Relaxed surfaces of IrRhO4 (P-421m)

Miller indices refer to the conventional cell with roughly a = 4.5 Å, c = 6.2 Å. A slab's termination, or an adsorbate's site, needn't be the most stable one. Unless it was free, the lattice is the bulk crystal's, which may come from another functional.

A (110) slab (16 Ir, 64 O and 16 Rh atoms), relaxed in r2SCAN:
96
Lattice="6.349 0 0 0 12.4917 0 0 0 26.3278" pbc="T T F"
O 4.762 2.303 7.174
O 4.762 5.498 7.173
O 4.762 8.549 7.174
O 4.762 11.744 7.174
O 0.386 3.908 8.306
O 2.789 3.908 8.306
O 0.386 10.154 8.306
O 2.789 10.154 8.306
O 0.361 0.761 8.374
O 2.813 0.761 8.374
Ir 4.762 0.778 8.353
Rh 4.762 3.897 8.35
O 0.361 7.007 8.374
O 2.813 7.007 8.374
Ir 4.762 7.024 8.353
Rh 4.762 10.143 8.35
Rh 1.587 2.345 8.452
Ir 1.587 5.442 8.485
Rh 1.587 8.591 8.452
Ir 1.587 11.688 8.485
O 4.762 2.334 9.584
O 4.762 5.468 9.613
O 4.762 8.58 9.584
O 4.762 11.714 9.613
O 1.587 2.343 10.377
O 1.587 5.482 10.375
O 1.587 8.589 10.377
O 1.587 11.727 10.375
Rh 4.762 2.352 11.541
Ir 4.762 5.462 11.545
Rh 4.762 8.598 11.541
Ir 4.762 11.708 11.545
Ir 1.587 0.797 11.593
O 3.531 0.777 11.55
O 5.992 0.777 11.55
Rh 1.587 3.902 11.601
O 3.547 3.916 11.563
O 5.976 3.916 11.563
Ir 1.587 7.043 11.593
O 3.531 7.022 11.55
O 5.992 7.022 11.55
Rh 1.587 10.148 11.601
O 3.547 10.162 11.563
O 5.976 10.162 11.563
O 1.587 2.336 12.819
O 1.587 5.487 12.839
O 1.587 8.582 12.819
O 1.587 11.733 12.839
O 4.762 2.336 13.509
O 4.762 5.487 13.489
O 4.762 8.582 13.509
O 4.762 11.733 13.489
Ir 4.762 0.797 14.735
Rh 4.762 3.902 14.727
Ir 4.762 7.043 14.735
Rh 4.762 10.148 14.727
O 0.357 0.777 14.778
O 2.818 0.777 14.778
Rh 1.587 2.352 14.787
O 0.373 3.916 14.765
O 2.802 3.916 14.765
Ir 1.587 5.462 14.783
O 0.357 7.022 14.778
O 2.818 7.022 14.778
Rh 1.587 8.598 14.787
O 0.373 10.162 14.765
O 2.802 10.162 14.765
Ir 1.587 11.708 14.783
O 4.762 2.343 15.951
O 4.762 5.482 15.953
O 4.762 8.589 15.951
O 4.762 11.727 15.953
O 1.587 2.334 16.744
O 1.587 5.468 16.715
O 1.587 8.58 16.744
O 1.587 11.714 16.715
Ir 4.762 5.442 17.842
Ir 4.762 11.688 17.842
Rh 4.762 2.345 17.876
Rh 4.762 8.591 17.876
Ir 1.587 0.778 17.975
O 3.536 0.761 17.953
O 5.988 0.761 17.953
Rh 1.587 3.897 17.978
O 3.56 3.908 18.022
O 5.963 3.908 18.022
Ir 1.587 7.024 17.975
O 3.536 7.007 17.953
O 5.988 7.007 17.953
Rh 1.587 10.143 17.978
O 3.56 10.154 18.022
O 5.963 10.154 18.022
O 1.587 2.303 19.154
O 1.587 5.498 19.154
O 1.587 8.549 19.154
O 1.587 11.744 19.154

A (102) slab (16 Ir, 64 O and 16 Rh atoms), relaxed in r2SCAN:
96
Lattice="4.4894 0 0 0 21.8751 0 0 0 23.6286" pbc="T T F"
O 3.565 5.271 7.245
O 3.14 8.017 7.214
O 3.638 10.775 7.214
O 3.565 16.208 7.245
O 3.14 18.954 7.214
O 3.638 21.713 7.214
O 3.127 2.558 7.257
O 3.127 13.495 7.257
Ir 4.382 1.338 7.996
Ir 2.35 4.095 8.018
Rh 4.382 6.828 7.993
Rh 2.362 9.541 7.972
Ir 4.382 12.275 7.996
Ir 2.35 15.033 8.018
Rh 4.382 17.766 7.993
Rh 2.362 20.478 7.972
O 1.369 0.262 8.727
O 0.876 2.974 8.726
O 1.367 5.689 8.743
O 0.878 8.449 8.736
O 1.369 11.199 8.727
O 0.876 13.912 8.726
O 1.367 16.627 8.743
O 0.878 19.387 8.736
O 3.643 1.567 9.783
O 3.034 4.269 9.815
O 3.651 7.033 9.778
O 3.125 9.775 9.763
O 3.643 12.505 9.783
O 3.034 15.207 9.815
O 3.651 17.97 9.778
O 3.125 20.713 9.763
Ir 2.225 0.442 10.517
Rh 0.03 3.189 10.533
Rh 2.214 5.912 10.527
Ir 0.026 8.638 10.508
Ir 2.225 11.38 10.517
Rh 0.03 14.126 10.533
Rh 2.214 16.85 10.527
Ir 0.026 19.575 10.508
O 1.41 2.043 11.307
O 0.833 4.804 11.335
O 1.391 7.543 11.324
O 0.858 10.253 11.297
O 1.411 12.98 11.307
O 0.833 15.742 11.335
O 1.391 18.48 11.324
O 0.859 21.191 11.297
O 3.078 0.605 12.294
O 3.655 3.367 12.322
O 3.103 6.094 12.332
O 3.636 8.804 12.305
O 3.078 11.543 12.294
O 3.655 14.304 12.322
O 3.103 17.031 12.332
O 3.636 19.742 12.305
Rh 2.275 2.221 13.096
Ir 4.47 4.967 13.111
Ir 2.271 7.709 13.121
Rh 4.459 10.435 13.101
Rh 2.275 13.158 13.096
Ir 4.469 15.905 13.111
Ir 2.271 18.647 13.121
Rh 4.459 21.372 13.101
O 0.79 1.14 13.813
O 1.398 3.842 13.846
O 0.79 12.078 13.813
O 1.398 14.78 13.846
O 0.881 6.572 13.866
O 1.406 9.314 13.85
O 0.881 17.509 13.866
O 1.406 20.252 13.85
O 3.121 2.435 14.903
O 3.613 5.148 14.902
O 3.123 7.898 14.892
O 3.612 10.658 14.886
O 3.121 13.373 14.903
O 3.613 16.085 14.902
O 3.123 18.835 14.893
O 3.612 21.595 14.886
Ir 0.106 1.314 15.61
Ir 2.137 4.072 15.632
Rh 2.137 9.519 15.635
Ir 0.106 12.252 15.61
Ir 2.137 15.009 15.632
Rh 2.137 20.457 15.635
Rh 0.117 6.806 15.657
Rh 0.117 17.744 15.657
O 1.321 0.139 16.384
O 0.882 2.852 16.371
O 1.393 5.572 16.414
O 0.895 8.33 16.415
O 1.321 11.076 16.384
O 0.882 13.789 16.371
O 1.393 16.509 16.414
O 0.895 19.268 16.415

A (210) slab (24 Ir, 96 O and 24 Rh atoms), relaxed in r2SCAN with the first 64 atoms held:
144
Lattice="10.0387 0 0 0 12.4917 0 0 0 26.9411" pbc="T T F"
O 2.397 0.772 11.185
O 2.391 3.912 11.203
O 2.397 7.017 11.185
O 2.391 10.158 11.203
Ir 9.035 0.787 11.351
Rh 9.035 3.897 11.351
Ir 9.035 7.033 11.351
Rh 9.035 10.143 11.351
O 5.634 0.772 11.516
O 5.639 3.912 11.498
O 5.634 7.017 11.516
O 5.639 10.158 11.498
O 0.147 2.334 11.734
O 0.165 5.474 11.74
O 0.147 8.58 11.734
O 0.165 11.72 11.74
Rh 2.008 2.349 12.354
Ir 2.008 5.459 12.354
Rh 2.008 8.595 12.354
Ir 2.008 11.705 12.354
O 3.868 2.334 12.975
O 3.85 5.474 12.969
O 3.868 8.58 12.975
O 3.85 11.72 12.969
O 8.421 0.772 13.193
O 8.415 3.912 13.211
O 8.421 7.017 13.193
O 8.415 10.158 13.211
Ir 5.019 0.787 13.358
Rh 5.019 3.897 13.358
Ir 5.019 7.033 13.358
Rh 5.019 10.143 13.358
O 1.618 0.772 13.523
O 1.624 3.912 13.506
O 1.618 7.017 13.523
O 1.624 10.158 13.506
O 6.171 2.334 13.742
O 6.188 5.474 13.748
O 6.171 8.58 13.742
O 6.188 11.72 13.748
Rh 8.031 2.349 14.362
Ir 8.031 5.459 14.362
Rh 8.031 8.595 14.362
Ir 8.031 11.705 14.362
O 9.891 2.334 14.982
O 9.874 5.474 14.976
O 9.891 8.58 14.982
O 9.874 11.72 14.976
O 4.405 0.772 15.201
O 4.399 3.912 15.219
O 4.405 7.017 15.201
O 4.399 10.158 15.219
Ir 1.004 0.787 15.366
Rh 1.004 3.897 15.366
Ir 1.004 7.033 15.366
Rh 1.004 10.143 15.366
O 7.641 0.772 15.531
O 7.647 3.912 15.513
O 7.641 7.017 15.531
O 7.647 10.158 15.513
O 2.155 2.334 15.75
O 2.155 8.58 15.75
O 2.173 5.474 15.756
O 2.173 11.72 15.756
O 0.136 0.732 7.191
O 0.123 3.941 7.188
O 0.136 6.978 7.191
O 0.123 10.187 7.188
Rh 0.009 2.339 8.346
Ir 0.063 5.455 8.325
Rh 0.009 8.585 8.346
Ir 0.063 11.701 8.325
O 1.948 2.337 8.708
O 1.94 5.49 8.741
O 1.948 8.583 8.708
O 1.94 11.736 8.741
O 6.413 0.746 9.203
O 6.412 3.934 9.203
O 6.413 6.992 9.203
O 6.412 10.179 9.203
Ir 2.995 0.812 9.386
Rh 3.006 3.898 9.369
Ir 2.995 7.057 9.386
Rh 3.007 10.144 9.369
O 9.665 0.752 9.53
O 9.657 3.924 9.499
O 9.665 6.998 9.53
O 9.657 10.17 9.499
O 4.192 2.341 9.651
O 4.19 5.485 9.73
O 4.192 8.587 9.651
O 4.19 11.731 9.729
Rh 6.036 2.346 10.327
Ir 6.028 5.463 10.327
Rh 6.036 8.592 10.327
Ir 6.028 11.709 10.327
O 7.888 2.331 10.96
O 7.863 5.473 10.971
O 7.888 8.577 10.96
O 7.863 11.719 10.971
Rh 4.016 2.357 16.377
Ir 4.017 5.456 16.378
Rh 4.016 8.602 16.377
Ir 4.017 11.702 16.378
O 5.842 2.341 17.124
O 5.839 5.486 17.062
O 5.842 8.587 17.124
O 5.839 11.732 17.062
O 0.382 0.777 17.199
O 0.375 3.915 17.222
O 0.382 7.023 17.199
O 0.375 10.161 17.222
Ir 7.048 0.803 17.325
Rh 7.041 3.904 17.346
Ir 7.048 7.049 17.325
Rh 7.041 10.15 17.346
O 3.566 0.775 17.511
O 3.621 3.916 17.539
O 3.567 7.021 17.512
O 3.621 10.162 17.539
O 8.147 2.342 17.836
O 8.186 5.484 17.792
O 8.147 8.588 17.836
O 8.186 11.73 17.792
Rh 0.002 2.35 18.399
Ir 10.037 5.469 18.4
Rh 0.002 8.596 18.399
Ir 10.037 11.715 18.4
O 1.85 2.33 19.041
O 1.833 5.496 18.993
O 1.85 8.576 19.041
O 1.833 11.742 18.994
Ir 3.06 0.8 19.335
Ir 3.06 7.046 19.335
Rh 3.019 3.91 19.387
Rh 3.019 10.156 19.387
O 9.658 0.754 19.517
O 9.681 3.942 19.52
O 9.658 7 19.517
O 9.681 10.188 19.52
O 4.043 2.31 19.947
O 4.047 5.52 19.917
O 4.043 8.556 19.947
O 4.047 11.766 19.917

A (211) slab (24 Ir, 96 O and 24 Rh atoms), relaxed in r2SCAN with the first 58 atoms held:
144
Lattice="10.0387 0 0 2.0077 13.1212 0 0 0 26.089" pbc="T T F"
O 4.181 1.228 11.026
O 2.391 6.137 10.993
O 10.204 7.789 11.026
O 8.415 12.698 10.993
Rh 9.035 6.167 11.138
Rh 5.019 12.728 11.138
O 7.884 4.562 11.251
O 5.639 6.227 11.273
O 3.868 11.123 11.251
O 11.663 12.788 11.273
Ir 6.023 1.402 11.615
Ir 2.008 7.962 11.615
O 2.397 3.142 11.937
O 8.421 9.702 11.937
O 10.186 4.797 11.981
O 6.171 11.357 11.981
Ir 9.035 3.207 12.09
Ir 5.019 9.767 12.09
O 7.866 1.604 12.196
O 3.85 8.164 12.196
O 5.634 3.243 12.251
O 1.618 9.803 12.251
Rh 2.008 5.001 12.567
Rh 8.031 11.562 12.567
O 2.391 0.191 12.904
O 10.204 1.842 12.937
O 8.415 6.751 12.904
O 6.188 8.403 12.937
Rh 9.035 0.221 13.049
Rh 5.019 6.782 13.049
O 5.639 0.281 13.185
O 3.868 5.176 13.162
O 1.624 6.842 13.185
O 9.891 11.737 13.162
Ir 2.008 2.016 13.527
Ir 8.031 8.577 13.527
O 8.421 3.756 13.848
O 4.405 10.317 13.848
O 6.171 5.411 13.893
O 2.155 11.972 13.893
Ir 5.019 3.821 14.001
Ir 11.043 10.382 14.001
O 3.85 2.218 14.107
O 9.874 8.779 14.107
O 1.618 3.857 14.163
O 7.641 10.418 14.163
Rh 8.031 5.616 14.479
Rh 4.015 12.176 14.479
O 8.415 0.805 14.816
O 6.188 2.457 14.849
O 4.399 7.366 14.816
O 2.173 9.017 14.849
Rh 5.019 0.836 14.961
Rh 11.043 7.396 14.961
O 1.624 0.895 15.096
O 9.891 5.791 15.074
O 7.647 7.456 15.096
O 5.876 12.351 15.074
O 10.514 4.935 7.241
O 8.261 6.416 7.167
O 6.499 11.496 7.241
O 4.246 12.977 7.167
O 6.03 3.28 7.27
O 2.015 9.841 7.27
Rh 7.117 4.918 7.391
Rh 3.102 11.478 7.391
Ir 3.927 0.118 7.871
Ir 9.95 6.679 7.871
O 8.272 3.498 8.012
O 4.256 10.058 8.012
O 0.377 1.902 8.136
O 6.4 8.463 8.136
O 5.865 0.394 8.316
Ir 7.005 2.033 8.318
O 1.85 6.955 8.316
Ir 2.99 8.594 8.318
O 3.605 1.902 8.447
O 9.628 8.463 8.447
Rh 10.086 3.743 8.735
Rh 6.07 10.304 8.735
O 6.292 5.525 9.02
O 2.277 12.085 9.02
O 8.191 0.61 9.065
O 4.175 7.171 9.065
O 1.901 3.93 9.305
Rh 2.992 5.575 9.253
O 7.924 10.49 9.305
Rh 9.015 12.135 9.253
O 9.691 5.568 9.407
O 5.675 12.129 9.407
Ir 10.035 0.821 9.672
Ir 6.02 7.382 9.672
O 6.422 2.535 10.041
O 4.178 4.168 9.995
O 2.407 9.095 10.041
O 10.202 10.729 9.995
Ir 3.037 2.574 10.132
Ir 9.06 9.135 10.132
O 1.844 0.986 10.281
O 7.867 7.546 10.281
O 9.639 2.618 10.352
O 5.623 9.179 10.352
Rh 6.012 4.404 10.657
Rh 1.996 10.965 10.657
Ir 8.029 2.589 15.46
Ir 4.014 9.149 15.46
O 4.422 4.391 15.753
O 2.161 6.011 15.751
O 10.445 10.952 15.753
O 8.184 12.571 15.751
O 9.868 2.85 16.042
Ir 0.99 4.468 15.958
O 5.852 9.41 16.042
Ir 7.013 11.029 15.958
O 7.768 4.459 16.117
O 3.753 11.019 16.117
Rh 3.99 6.233 16.41
Rh 10.013 12.794 16.41
O 4.499 1.454 16.726
O 10.522 8.015 16.726
Rh 0.995 1.472 16.84
O 2.17 3.085 16.77
Rh 7.018 8.032 16.84
O 8.193 9.646 16.77
O 7.63 1.518 16.999
O 3.614 8.078 16.999
O 5.765 6.543 17.242
O 11.788 13.103 17.242
Ir 4.029 3.287 17.373
Ir 10.052 9.847 17.373
O 10.45 5.111 17.627
O 6.435 11.672 17.627
Ir 6.896 5.056 17.672
Ir 2.881 11.617 17.672
O 2.016 0.124 17.867
O 5.81 3.58 17.91
O 3.556 5.066 17.937
O 8.039 6.685 17.867
O 1.794 10.14 17.91
O 9.579 11.627 17.937
Rh 3.913 0.307 18.144
Rh 9.936 6.867 18.144
O 3.69 2.102 18.859
O 9.714 8.662 18.859
